Relaxed point defects in Sr7CaMn4Fe4O24 (R3m)

Each is one defect in a periodic cell, named by the atoms that it adds and removes. Nearby atoms may have rearranged, and its site needn't be the most stable one. Unless it was free, the lattice is the bulk crystal's, which may come from another functional.

One O vacancy (Ca2Fe8Mn8O47Sr14, net moment 46 μB), relaxed in r2SCAN:
79
Lattice="0 6.221 8.7972 5.3875 -3.1105 8.7972 0 0 -26.3917" pbc="T T T"
O 1.341 -0.774 -24.199
Mn 0.01 -0.006 -23.095
O 1.342 0.751 -21.978
O 2.534 0.012 -19.659
Fe 2.763 -1.595 -18.778
Fe 0.019 3.095 -18.718
O 0.106 1.405 -17.659
O 3.913 -0.759 -17.588
O 1.348 0.71 -15.504
O 5.385 -1.56 -15.398
Sr 0.017 3.135 -15.397
Sr 2.744 -1.584 -15.325
Fe 2.725 1.556 -14.309
O 4.074 -2.352 -13.176
Sr 0.017 -0.01 -13.18
O 2.711 -0.012 -13.201
O 1.387 2.355 -13.16
O 0.021 4.683 -13.181
Mn 2.704 -1.561 -12.099
Ca 5.325 -3.074 -11.124
O 1.346 -0.777 -11.006
O 4.049 -0.808 -11.004
Sr 2.701 1.52 -11.011
O 0.013 1.556 -10.988
O 1.257 4.02 -10.862
Mn 0.013 -0.007 -9.898
Sr 2.682 -1.549 -8.827
O 1.353 0.765 -8.807
O 4.043 0.771 -8.793
O 2.614 3.212 -8.791
Fe 5.315 -3.069 -7.659
Mn 2.687 1.539 -7.697
O 0.059 4.698 -6.707
O 3.983 -2.3 -6.619
O 2.653 0.032 -6.614
O 1.337 2.304 -6.625
O 4.043 2.338 -6.601
Fe 2.676 -1.545 -5.497
Fe 0.015 3.083 -5.512
O 1.385 -0.8 -4.392
O 4.101 -0.776 -4.411
O 0.037 1.473 -4.429
Sr 2.704 1.552 -4.41
O 1.366 3.879 -4.404
Fe 0.027 -0.016 -3.336
Mn 5.386 0.004 -3.303
Sr 2.706 -1.562 -2.204
O 1.3 0.765 -2.236
O 4.023 0.766 -2.247
Sr 0.034 3.122 -2.214
O 2.725 3.119 -2.206
Fe 2.717 1.546 -1.123
O 4.224 2.316 -0.065
O 4.081 -2.356 0.031
Sr 5.347 -0.081 -0.003
Sr 0.024 -0.014 0.002
O 2.707 -0.013 -0.003
O 1.353 2.334 0.004
O 0.015 4.667 -0.01
Mn 2.702 -1.56 1.098
Mn 0.01 3.124 1.101
Ca 5.386 -3.11 2.178
O 4.038 -0.797 2.197
Sr 2.681 1.529 2.197
O 1.299 3.907 2.184
Sr 2.696 -1.556 4.358
O 4.041 0.732 4.435
Sr 0.007 3.103 4.387
O 2.723 3.058 4.386
Mn 2.69 1.555 5.494
O 4.043 -2.335 6.512
O 4.047 2.321 6.607
O 1.348 2.354 6.55
Sr 2.743 1.631 8.795
O 1.365 3.883 8.794
O 4.061 0.8 10.97
O 2.709 3.123 10.995
O 4.131 2.342 13.165
O 5.375 1.602 15.359
